Relaxed structures: PdPt5Ag2

A uniaxial stress strained PdPt5Ag2 along [001]. Positive strain is tensile. Indices refer to the conventional cell of the ordered crystal (Immm). The atoms and the rest of the lattice relaxed, so that the only stress is the imposed one.

PdPt5Ag2 (Immm), relaxed in rMS-RPBEl (VASP):
{"group": "Immm", "cell": {"a": 5.505, "b": 5.53, "c": 8.052}, "sites": [["Ag", "2c", 0, 0, 0.5], ["Ag", "2d", 0, 0.5, 0], ["Pd", "2b", 0, 0.5, 0.5], ["Pt", "2a", 0, 0, 0], ["Pt", "8k", 0.25, 0.25, 0.25]]}

PdPt5Ag2 (Immm), relaxed in HISS (our DFT code):
{"group": "Immm", "cell": {"a": 5.491, "b": 5.509, "c": 8.161}, "sites": [["Ag", "2c", 0, 0, 0.5], ["Ag", "2d", 0, 0.5, 0], ["Pd", "2b", 0, 0.5, 0.5], ["Pt", "2a", 0, 0, 0], ["Pt", "8k", 0.25, 0.25, 0.25]]}

PdPt5Ag2 (Immm), relaxed in HSE06 (our DFT code):
{"group": "Immm", "cell": {"a": 5.512, "b": 5.529, "c": 8.144}, "sites": [["Ag", "2c", 0, 0, 0.5], ["Ag", "2d", 0, 0.5, 0], ["Pd", "2b", 0, 0.5, 0.5], ["Pt", "2a", 0, 0, 0], ["Pt", "8k", 0.25, 0.25, 0.25]]}

PdPt5Ag2 (Immm), -1.6% uniaxial strain along [001], relaxed in r2SCAN (our DFT code):
{"group": "Immm", "cell": {"a": 5.566, "b": 5.59, "c": 7.982}, "sites": [["Ag", "2c", 0, 0, 0.5], ["Ag", "2d", 0, 0.5, 0], ["Pd", "2b", 0, 0.5, 0.5], ["Pt", "2a", 0, 0, 0], ["Pt", "8k", 0.25, 0.25, 0.25]]}

PdPt5Ag2 (Immm), -1.6% uniaxial strain along [001], relaxed in PBEsol (our DFT code):
{"group": "Immm", "cell": {"a": 5.532, "b": 5.56, "c": 7.899}, "sites": [["Ag", "2c", 0, 0, 0.5], ["Ag", "2d", 0, 0.5, 0], ["Pd", "2b", 0, 0.5, 0.5], ["Pt", "2a", 0, 0, 0], ["Pt", "8k", 0.25, 0.25, 0.25]]}

PdPt5Ag2 (Immm), -1.6% uniaxial strain along [001], relaxed in rMS-RPBEl (VASP):
{"group": "Immm", "cell": {"a": 5.534, "b": 5.569, "c": 7.923}, "sites": [["Ag", "2c", 0, 0, 0.5], ["Ag", "2d", 0, 0.5, 0], ["Pd", "2b", 0, 0.5, 0.5], ["Pt", "2a", 0, 0, 0], ["Pt", "8k", 0.25, 0.25, 0.25]]}

PdPt5Ag2 (Immm), -1.6% uniaxial strain along [001], relaxed in HISS (our DFT code):
{"group": "Immm", "cell": {"a": 5.529, "b": 5.536, "c": 8.03}, "sites": [["Ag", "2c", 0, 0, 0.5], ["Ag", "2d", 0, 0.5, 0], ["Pd", "2b", 0, 0.5, 0.5], ["Pt", "2a", 0, 0, 0], ["Pt", "8k", 0.25, 0.25, 0.25]]}

PdPt5Ag2 (Immm), -0.8% uniaxial strain along [001], relaxed in r2SCAN (our DFT code):
{"group": "Immm", "cell": {"a": 5.55, "b": 5.571, "c": 8.047}, "sites": [["Ag", "2c", 0, 0, 0.5], ["Ag", "2d", 0, 0.5, 0], ["Pd", "2b", 0, 0.5, 0.5], ["Pt", "2a", 0, 0, 0], ["Pt", "8k", 0.25, 0.25, 0.25]]}

PdPt5Ag2 (Immm), -0.8% uniaxial strain along [001], relaxed in PBEsol (our DFT code):
{"group": "Immm", "cell": {"a": 5.516, "b": 5.54, "c": 7.963}, "sites": [["Ag", "2c", 0, 0, 0.5], ["Ag", "2d", 0, 0.5, 0], ["Pd", "2b", 0, 0.5, 0.5], ["Pt", "2a", 0, 0, 0], ["Pt", "8k", 0.25, 0.25, 0.25]]}

PdPt5Ag2 (Immm), -0.8% uniaxial strain along [001], relaxed in rMS-RPBEl (VASP):
{"group": "Immm", "cell": {"a": 5.519, "b": 5.549, "c": 7.988}, "sites": [["Ag", "2c", 0, 0, 0.5], ["Ag", "2d", 0, 0.5, 0], ["Pd", "2b", 0, 0.5, 0.5], ["Pt", "2a", 0, 0, 0], ["Pt", "8k", 0.25, 0.25, 0.25]]}

PdPt5Ag2 (Immm), -0.8% uniaxial strain along [001], relaxed in HISS (our DFT code):
{"group": "Immm", "cell": {"a": 5.509, "b": 5.523, "c": 8.095}, "sites": [["Ag", "2c", 0, 0, 0.5], ["Ag", "2d", 0, 0.5, 0], ["Pd", "2b", 0, 0.5, 0.5], ["Pt", "2a", 0, 0, 0], ["Pt", "8k", 0.25, 0.25, 0.25]]}

PdPt5Ag2 (Immm), +0.8% uniaxial strain along [001], relaxed in r2SCAN (our DFT code):
{"group": "Immm", "cell": {"a": 5.519, "b": 5.536, "c": 8.177}, "sites": [["Ag", "2c", 0, 0, 0.5], ["Ag", "2d", 0, 0.5, 0], ["Pd", "2b", 0, 0.5, 0.5], ["Pt", "2a", 0, 0, 0], ["Pt", "8k", 0.25, 0.25, 0.25]]}

PdPt5Ag2 (Immm), +0.8% uniaxial strain along [001], relaxed in PBEsol (our DFT code):
{"group": "Immm", "cell": {"a": 5.486, "b": 5.503, "c": 8.092}, "sites": [["Ag", "2c", 0, 0, 0.5], ["Ag", "2d", 0, 0.5, 0], ["Pd", "2b", 0, 0.5, 0.5], ["Pt", "2a", 0, 0, 0], ["Pt", "8k", 0.25, 0.25, 0.25]]}

PdPt5Ag2 (Immm), +0.8% uniaxial strain along [001], relaxed in rMS-RPBEl (VASP):
{"group": "Immm", "cell": {"a": 5.491, "b": 5.512, "c": 8.117}, "sites": [["Ag", "2c", 0, 0, 0.5], ["Ag", "2d", 0, 0.5, 0], ["Pd", "2b", 0, 0.5, 0.5], ["Pt", "2a", 0, 0, 0], ["Pt", "8k", 0.25, 0.25, 0.25]]}

PdPt5Ag2 (Immm), +0.8% uniaxial strain along [001], relaxed in HISS (our DFT code):
{"group": "Immm", "cell": {"a": 5.476, "b": 5.495, "c": 8.226}, "sites": [["Ag", "2c", 0, 0, 0.5], ["Ag", "2d", 0, 0.5, 0], ["Pd", "2b", 0, 0.5, 0.5], ["Pt", "2a", 0, 0, 0], ["Pt", "8k", 0.25, 0.25, 0.25]]}

PdPt5Ag2 (Immm), +1.6% uniaxial strain along [001], relaxed in r2SCAN (our DFT code):
{"group": "Immm", "cell": {"a": 5.504, "b": 5.519, "c": 8.242}, "sites": [["Ag", "2c", 0, 0, 0.5], ["Ag", "2d", 0, 0.5, 0], ["Pd", "2b", 0, 0.5, 0.5], ["Pt", "2a", 0, 0, 0], ["Pt", "8k", 0.25, 0.25, 0.25]]}

PdPt5Ag2 (Immm), +1.6% uniaxial strain along [001], relaxed in PBEsol (our DFT code):
{"group": "Immm", "cell": {"a": 5.471, "b": 5.487, "c": 8.156}, "sites": [["Ag", "2c", 0, 0, 0.5], ["Ag", "2d", 0, 0.5, 0], ["Pd", "2b", 0, 0.5, 0.5], ["Pt", "2a", 0, 0, 0], ["Pt", "8k", 0.25, 0.25, 0.25]]}

PdPt5Ag2 (Immm), +1.6% uniaxial strain along [001], relaxed in rMS-RPBEl (VASP):
{"group": "Immm", "cell": {"a": 5.476, "b": 5.496, "c": 8.181}, "sites": [["Ag", "2c", 0, 0, 0.5], ["Ag", "2d", 0, 0.5, 0], ["Pd", "2b", 0, 0.5, 0.5], ["Pt", "2a", 0, 0, 0], ["Pt", "8k", 0.25, 0.25, 0.25]]}

PdPt5Ag2 (Immm), +1.6% uniaxial strain along [001], relaxed in HISS (our DFT code):
{"group": "Immm", "cell": {"a": 5.462, "b": 5.481, "c": 8.291}, "sites": [["Ag", "2c", 0, 0, 0.5], ["Ag", "2d", 0, 0.5, 0], ["Pd", "2b", 0, 0.5, 0.5], ["Pt", "2a", 0, 0, 0], ["Pt", "8k", 0.25, 0.25, 0.25]]}

PdPt5Ag2 (Immm), +1.6% uniaxial strain along [001], relaxed in HSE06 (our DFT code):
{"group": "Immm", "cell": {"a": 5.481, "b": 5.501, "c": 8.274}, "sites": [["Ag", "2c", 0, 0, 0.5], ["Ag", "2d", 0, 0.5, 0], ["Pd", "2b", 0, 0.5, 0.5], ["Pt", "2a", 0, 0, 0], ["Pt", "8k", 0.25, 0.25, 0.25]]}

PdPt5Ag2 (Immm), +1.6% uniaxial strain along [001], other dimensions held, relaxed in r2SCAN (our DFT code):
{"group": "Immm", "cell": {"a": 5.534, "b": 5.553, "c": 8.242}, "sites": [["Ag", "2c", 0, 0, 0.5], ["Ag", "2d", 0, 0.5, 0], ["Pd", "2b", 0, 0.5, 0.5], ["Pt", "2a", 0, 0, 0], ["Pt", "8k", 0.25, 0.25, 0.25]]}

PdPt5Ag2 (Immm), +1.6% uniaxial strain along [001], other dimensions held, relaxed in PBEsol (our DFT code):
{"group": "Immm", "cell": {"a": 5.5, "b": 5.521, "c": 8.156}, "sites": [["Ag", "2c", 0, 0, 0.5], ["Ag", "2d", 0, 0.5, 0], ["Pd", "2b", 0, 0.5, 0.5], ["Pt", "2a", 0, 0, 0], ["Pt", "8k", 0.25, 0.25, 0.25]]}

PdPt5Ag2 (Immm), +1.6% uniaxial strain along [001], other dimensions held, relaxed in rMS-RPBEl (VASP):
{"group": "Immm", "cell": {"a": 5.505, "b": 5.53, "c": 8.181}, "sites": [["Ag", "2c", 0, 0, 0.5], ["Ag", "2d", 0, 0.5, 0], ["Pd", "2b", 0, 0.5, 0.5], ["Pt", "2a", 0, 0, 0], ["Pt", "8k", 0.25, 0.25, 0.25]]}

PdPt5Ag2 (Immm), +1.6% uniaxial strain along [001], other dimensions held, relaxed in HISS (our DFT code):
{"group": "Immm", "cell": {"a": 5.492, "b": 5.509, "c": 8.291}, "sites": [["Ag", "2c", 0, 0, 0.5], ["Ag", "2d", 0, 0.5, 0], ["Pd", "2b", 0, 0.5, 0.5], ["Pt", "2a", 0, 0, 0], ["Pt", "8k", 0.25, 0.25, 0.25]]}
